Relaxed point defects in MgTiN2 (I-42d)

Each is one defect in a periodic cell, named by the atoms that it adds and removes. Nearby atoms may have rearranged, and its site needn't be the most stable one. Unless it was free, the lattice is the bulk crystal's, which may come from another functional.

One N vacancy (Mg20N39Ti20), relaxed in r2SCAN:
79
Lattice="-4.6991 0 9.0394 -9.3983 4.6991 0 -25.8453 2.3496 -4.5197" pbc="T T T"
N -31.873 5.894 -3.377
Ti -18.798 2.351 -2.257
Mg -30.543 4.696 -2.253
Mg -21.135 4.693 -2.265
Ti -23.456 2.327 -2.225
Mg -25.888 4.735 -2.226
N -10.579 1.323 -1.132
N -27.018 3.381 -1.13
N -22.328 3.372 -1.136
N -17.622 3.373 -1.13
N -12.932 3.366 -1.135
N -34.055 6.039 -1.149
N -29.371 6.026 -1.125
N -24.677 6.021 -1.131
Ti -21.142 2.343 0.009
Ti -11.756 2.343 -0.002
Ti -25.845 2.358 0
Ti -16.451 2.355 0.006
Ti -7.057 2.356 0.001
Mg -28.201 4.702 0.007
Mg -23.502 4.701 0.008
Mg -18.799 4.698 0.001
Mg -14.105 4.701 -0.004
N -12.774 1.169 1.129
N -8.071 1.178 1.125
N -3.378 1.175 1.129
N -29.526 3.527 1.132
N -24.824 3.523 1.135
N -20.122 3.517 1.131
N -15.425 3.525 1.129
N -10.73 3.521 1.133
N -31.563 5.87 1.138
N -26.869 5.872 1.134
Mg -28.202 2.344 2.251
Mg -23.494 2.347 2.268
Mg -9.398 2.346 2.255
Mg -18.792 2.352 2.265
Mg -14.096 2.351 2.257
Ti -30.545 4.689 2.264
Ti -25.843 4.702 2.259
Ti -21.144 4.697 2.262
Ti -16.447 4.701 2.26
Ti -11.753 4.7 2.259
N -10.571 1.025 3.388
N -5.874 1.024 3.391
N -31.72 3.664 3.389
N -27.03 3.672 3.401
N -22.316 3.673 3.391
N -17.622 3.678 3.391
N -12.924 3.679 3.389
N -34.072 5.722 3.393
N -29.357 5.705 3.415
N -24.67 5.72 3.383
Mg -7.045 2.347 4.522
Mg -25.833 2.351 4.526
Mg -21.145 2.353 4.528
Mg -16.444 2.351 4.51
Mg -11.747 2.351 4.515
Ti -32.9 4.696 4.521
Ti -28.156 4.719 4.489
Ti -23.491 4.698 4.517
Ti -18.796 4.702 4.52
Ti -14.102 4.697 4.519
N -13.073 1.176 5.645
N -8.378 1.182 5.648
N -24.514 3.525 5.648
N -15.125 3.52 5.648
N -10.421 3.534 5.642
N -31.872 5.873 5.647
N -27.174 5.854 5.634
N -19.817 3.524 5.656
Ti -18.805 2.345 6.778
Ti -14.104 2.342 6.772
Ti -9.402 2.355 6.778
Mg -21.147 4.703 6.781
Mg -16.459 4.693 6.769
N -10.581 1.338 7.912
N -12.93 3.376 7.906
Mg -14.145 4.656 9.003
